Relaxed structures: P-4m2 Ga2AsP(100) [zincblende (110)] on P63/mmc YSF(10-10)

3 cells of Ga2AsP(100) on 1 of YSF(10-10), with [010] along [1-210]; the film is strained by +2.9% and +0.1% in the plane and −0.4% along its normal. The learned potential PET-MAD placed the film on the substrate, for up to three pairs of terminations. DFT then relaxed up to 6 Å on each side of the interface, with the rest of the substrate held and the rest of the film rigid, and the same atoms of each slab alone.

The interface (18 As, 24 F, 36 Ga, 18 P, 24 S and 24 Y atoms), relaxed in r2SCAN+rVV10:
144
Lattice="4.0266 0 0 0 16.708 0 0 0 57.6" pbc="T T F"
F 2.008 4.375 6.664
S 0.001 1.467 7.22
S 0.004 6.968 7.524
Y 4.019 4.144 7.574
Y 2.014 0.692 8.743
Y 2.016 8.198 8.723
F 2.014 12.564 8.773
F 2.017 3.252 8.924
S 0.004 15.524 9.649
F 0.003 4.552 9.738
S 0 9.873 9.749
Y 4.026 12.713 9.906
Y 2.012 4.185 11.028
S 2.015 6.934 11.066
F 2.017 13.079 11.119
S 2.013 1.499 11.295
F 4.025 4.122 12.1
Y 0.002 8.441 12.14
F 0.002 12.199 12.114
Y 0.001 16.642 12.154
F 2.013 4.177 13.335
S 2.013 9.796 13.335
Y 2.013 12.531 13.335
S 2.013 15.266 13.335
S 0 1.442 14.498
Y 0 4.177 14.498
S 0 6.912 14.498
F 0 12.531 14.498
Y 2.013 0 15.66
F 2.013 4.177 15.66
Y 2.013 8.354 15.66
F 2.013 12.531 15.66
F 0 4.177 16.823
S 0 9.796 16.823
Y 0 12.531 16.823
S 0 15.266 16.823
S 2.013 1.442 17.985
Y 2.013 4.177 17.985
S 2.013 6.912 17.985
F 2.013 12.531 17.985
Y 0 0 19.147
F 0 4.177 19.147
Y 0 8.354 19.147
F 0 12.531 19.147
F 2.013 4.177 20.31
S 2.013 9.796 20.31
Y 2.013 12.531 20.31
S 2.013 15.266 20.31
S 0 1.442 21.472
Y 0 4.177 21.472
S 0 6.912 21.472
F 0 12.531 21.472
F 2.014 12.072 22.626
Y 2.012 0.011 22.658
F 2.012 4.49 22.694
Y 2.014 8.278 22.682
S 4.025 15.182 23.595
F 4.025 3.642 23.689
Y 0.002 12.399 23.727
S 0.001 9.637 23.864
F 2.014 12.903 24.798
Y 2.012 3.99 24.897
S 2.006 1.209 25.15
S 2.017 6.782 25.079
F 4.025 4.105 26.035
F 0.006 11.697 25.96
Y 4.017 16.241 26.154
Y 0.005 8.241 26.256
F 4.01 13.974 26.307
Y 2.041 12.63 26.912
S 2.018 9.791 27.309
S 2.003 15.479 27.719
P 4.025 1.526 29.003
P 0.004 7.208 29.059
Ga 2.018 8.514 29.286
P 0.002 12.793 29.271
Ga 2.011 2.656 29.532
Ga 2.013 14.146 29.581
Ga 0.002 5.923 31.041
Ga 0.001 0.383 31.133
As 2.015 4.494 31.096
As 2.014 10.038 31.181
Ga 0.001 11.427 31.178
As 2.014 15.704 31.351
P 0.002 1.723 33.111
Ga 2.015 3.045 33.109
P 0.001 7.226 33.081
Ga 2.015 8.562 33.116
P 0.002 12.812 33.128
Ga 2.015 14.118 33.19
Ga 0.002 0.327 35.07
As 2.014 4.483 35.072
Ga 0.002 5.896 35.07
As 2.014 10.052 35.072
Ga 0.002 11.465 35.07
As 2.014 15.621 35.072
P 0.003 1.7 37.018
Ga 2.017 3.029 37.02
P 0.003 7.269 37.018
Ga 2.017 8.598 37.02
P 0.003 12.838 37.018
Ga 2.017 14.167 37.02
Ga 0.002 0.327 38.966
As 2.014 4.483 38.968
Ga 0.002 5.896 38.966
As 2.014 10.052 38.968
Ga 0.002 11.465 38.966
As 2.014 15.621 38.968
P 0.003 1.7 40.914
Ga 2.017 3.029 40.916
P 0.003 7.269 40.914
Ga 2.017 8.598 40.916
P 0.003 12.838 40.914
Ga 2.017 14.167 40.916
Ga 0.002 0.327 42.862
As 2.014 4.483 42.864
Ga 0.002 5.896 42.862
As 2.014 10.052 42.864
Ga 0.002 11.465 42.862
As 2.014 15.621 42.864
P 0.003 1.7 44.81
Ga 2.017 3.029 44.812
P 0.003 7.269 44.81
Ga 2.017 8.598 44.812
P 0.003 12.838 44.81
Ga 2.017 14.167 44.812
Ga 0.003 0.312 46.733
Ga 0.003 5.882 46.733
Ga 0.003 11.451 46.733
As 2.015 4.454 46.784
As 2.015 10.023 46.784
As 2.015 15.593 46.784
P 0.001 1.705 48.678
P 0.001 7.274 48.678
P 0.001 12.844 48.678
Ga 2.017 3.03 48.808
Ga 2.017 8.6 48.808
Ga 2.017 14.169 48.808
Ga 4.022 5.489 50.198
Ga 4.022 11.058 50.198
Ga 4.022 16.628 50.198
As 2.008 4.325 50.91
As 2.008 9.895 50.91
As 2.008 15.464 50.91

The strained slab of P-4m2 Ga2AsP(100) [zincblende (110)] alone (18 As, 36 Ga and 18 P atoms), relaxed in r2SCAN+rVV10:
72
Lattice="4.0266 0 0 0 16.708 0 0 0 35.84" pbc="T T F"
P 0.007 1.469 7.01
P 0.008 7.039 7.009
P 0.008 12.607 7.009
Ga 2.02 2.579 7.541
Ga 2.021 8.149 7.541
Ga 2.021 13.718 7.541
Ga 0.008 0.275 9.056
As 2.022 4.431 9.084
Ga 0.008 5.844 9.056
As 2.022 10.001 9.084
Ga 0.009 11.414 9.056
As 2.022 15.57 9.084
P 0.009 1.614 11.043
Ga 2.022 2.942 11.049
P 0.009 7.183 11.043
Ga 2.022 8.511 11.049
P 0.009 12.753 11.043
Ga 2.022 14.081 11.049
Ga 0.009 0.256 12.991
As 2.021 4.412 12.993
Ga 0.009 5.825 12.991
As 2.021 9.982 12.993
Ga 0.009 11.395 12.991
As 2.021 15.551 12.993
P 0.01 1.629 14.939
Ga 2.024 2.958 14.941
P 0.01 7.198 14.939
Ga 2.024 8.527 14.941
P 0.01 12.768 14.939
Ga 2.024 14.097 14.941
Ga 0.009 0.256 16.887
As 2.021 4.412 16.889
Ga 0.009 5.825 16.887
As 2.021 9.982 16.889
Ga 0.009 11.395 16.887
As 2.021 15.551 16.889
P 0.01 1.629 18.835
Ga 2.024 2.958 18.837
P 0.01 7.198 18.835
Ga 2.024 8.527 18.837
P 0.01 12.768 18.835
Ga 2.024 14.097 18.837
Ga 0.009 0.256 20.783
As 2.021 4.412 20.785
Ga 0.009 5.825 20.783
As 2.021 9.982 20.785
Ga 0.009 11.395 20.783
As 2.021 15.551 20.785
P 0.01 1.629 22.731
Ga 2.024 2.958 22.733
P 0.01 7.198 22.731
Ga 2.024 8.527 22.733
P 0.01 12.768 22.731
Ga 2.024 14.097 22.733
Ga 0.011 0.242 24.654
As 2.022 4.383 24.705
Ga 0.011 5.811 24.654
As 2.022 9.953 24.705
Ga 0.011 11.38 24.654
As 2.022 15.522 24.705
P 0.008 1.634 26.599
P 0.008 7.204 26.599
P 0.008 12.773 26.599
Ga 2.024 2.96 26.729
Ga 2.024 8.529 26.729
Ga 2.024 14.098 26.729
Ga 0.002 5.418 28.119
Ga 0.002 10.988 28.119
Ga 0.002 16.557 28.119
As 2.015 4.255 28.831
As 2.015 9.824 28.831
As 2.015 15.393 28.831
